Relaxed surfaces of N2CuAgTh2Te2 (P-4m2)

Miller indices refer to the conventional cell with roughly a = 4.2 Å, c = 9.9 Å. A slab's termination, or an adsorbate's site, needn't be the most stable one. Unless it was free, the lattice is the bulk crystal's, which may come from another functional.

A (001) slab (4 Ag, 4 Cu, 8 N, 8 Te and 8 Th atoms), relaxed in r2SCAN:
32
Lattice="5.881 0 0 0 5.881 0 0 0 35.3407" pbc="T T F"
Ag 0 0 8.814
Cu 2.94 0 9.094
Te 1.562 1.971 9.264
Te 4.319 3.91 9.264
Th 4.409 1.479 11.634
Th 1.472 4.402 11.634
N 0 0 12.731
N 2.94 0 12.742
N 0 2.94 12.757
N 2.94 2.94 12.754
Th 1.47 1.465 13.871
Th 4.411 4.416 13.871
Te 4.411 1.47 15.817
Te 1.47 4.411 15.817
Ag 0 0 17.67
Cu 2.94 0 17.666
Cu 0 2.94 17.675
Ag 2.94 2.94 17.671
Te 1.47 1.471 19.523
Te 4.411 4.41 19.523
Th 4.41 1.475 21.47
Th 1.471 4.406 21.47
N 0 0 22.586
N 2.94 0 22.584
N 0 2.94 22.598
N 2.94 2.94 22.609
Th 1.469 1.462 23.707
Th 4.412 4.419 23.707
Te 4.503 0.97 26.076
Te 1.378 4.911 26.076
Cu 0 2.94 26.246
Ag 2.94 2.94 26.527

A (001) slab (2 Ag, 2 Cu, 4 N, 4 Te and 4 Th atoms), relaxed in r2SCAN with the first 7 atoms held:
16
Lattice="4.1585 0 0 0 4.1585 0 0 0 33.39" pbc="T T F"
Th 2.079 0 13.469
N 0 0 14.594
N 2.079 2.079 14.594
Th 0 2.079 15.72
Te 2.079 0 17.67
Ag 0 0 19.524
Cu 2.079 2.079 19.524
Te 2.079 0 7.863
Cu 2.079 2.079 9.425
Ag 0 0 9.636
Te 0 2.079 11.554
Te 0 2.079 21.416
Th 2.079 0 23.283
N 0 0 24.46
N 2.079 2.079 24.459
Th 0 2.079 25.512

A (102) slab (4 Ag, 4 Cu, 8 N, 8 Te and 8 Th atoms), relaxed in r2SCAN with the first 16 atoms held:
32
Lattice="4.1585 0 0 0 12.8995 0 0 0 26.7455" pbc="T T F"
Ag 0 3.769 10.989
N 0 10.218 10.989
Te 0 1.011 11.383
Th 2.079 11.079 11.714
Th 0 8.018 11.852
Te 2.079 5.186 12.184
Cu 2.079 2.428 12.578
N 2.079 8.878 12.578
Ag 0 1.087 14.167
N 0 7.537 14.167
Te 0 11.229 14.561
Th 2.079 8.398 14.893
Th 0 5.336 15.031
Te 2.079 2.505 15.363
N 2.079 6.197 15.757
Cu 2.079 12.646 15.757
Te 0 3.543 8.01
N 0 12.841 7.953
Th 2.079 0.762 8.575
Ag 0 6.169 8.676
Th 0 10.676 8.733
Te 2.079 7.978 8.85
Cu 2.079 4.427 9.328
N 2.079 11.54 9.423
N 0 4.88 17.33
Ag 0 11.612 17.288
Th 2.079 5.722 18.019
Te 0 8.569 17.991
Th 0 2.716 18.151
Cu 2.079 10.14 18.201
Te 2.079 12.781 18.676
N 2.079 3.551 18.767

A (103) slab (4 Ag, 4 Cu, 8 N, 8 Te and 8 Th atoms), relaxed in r2SCAN with the first 12 atoms held:
32
Lattice="4.1585 0 0 0 15.9016 0 0 0 26.0996" pbc="T T F"
Th 2.079 13.337 11.272
Te 0 0.276 11.513
Ag 0 3.057 11.678
N 2.079 11.008 11.678
Cu 2.079 1.426 12.967
N 0 9.377 12.967
Te 2.079 4.207 13.132
Th 0 7.048 13.374
Th 2.079 10.075 13.85
Te 0 12.915 14.091
N 2.079 7.745 14.257
Ag 0 15.696 14.257
N 0 0.069 8.033
Th 0 13.755 8.257
Te 0 3.506 8.741
Th 2.079 0.743 8.851
N 2.079 14.311 9.083
Ag 0 5.943 9.884
Cu 2.079 4.128 10.263
N 0 12.621 10.278
Te 2.079 7.659 10.408
Th 0 10.278 10.876
N 0 6.138 15.519
Te 2.079 1.126 15.664
Th 0 3.892 15.964
Th 2.079 6.854 16.381
N 2.079 4.589 16.724
Cu 2.079 14.767 16.689
Ag 0 12.918 16.82
Te 0 9.553 16.879
Cu 2.079 10.975 17.425
Te 2.079 13.203 18.617

A (101) slab (3 Ag, 3 Cu, 6 N, 6 Te and 6 Th atoms), relaxed in r2SCAN with the first 8 atoms held:
24
Lattice="4.1585 0 0 0 10.7014 0 0 0 26.0738" pbc="T T F"
Th 0 5.625 11.642
Ag 0 1.311 12.079
N 2.079 6.662 12.079
Te 2.079 3.019 12.799
Te 0 9.496 13.274
Cu 2.079 0.503 13.995
N 0 5.854 13.995
Th 2.079 6.891 14.432
Th 0 7.281 8.055
N 2.079 8.119 8.355
Te 2.079 4.739 8.757
Ag 0 2.987 9.185
Te 0 0.303 9.274
N 0 7.513 10.234
Cu 2.079 1.497 10.306
Th 2.079 8.579 10.647
Th 0 3.953 15.494
Ag 0 0.04 15.725
N 2.079 5.046 15.877
Te 2.079 1.481 16.819
Cu 2.079 9.575 17.038
Te 0 8.03 17.319
N 0 4.552 17.767
Th 2.079 5.399 18.034
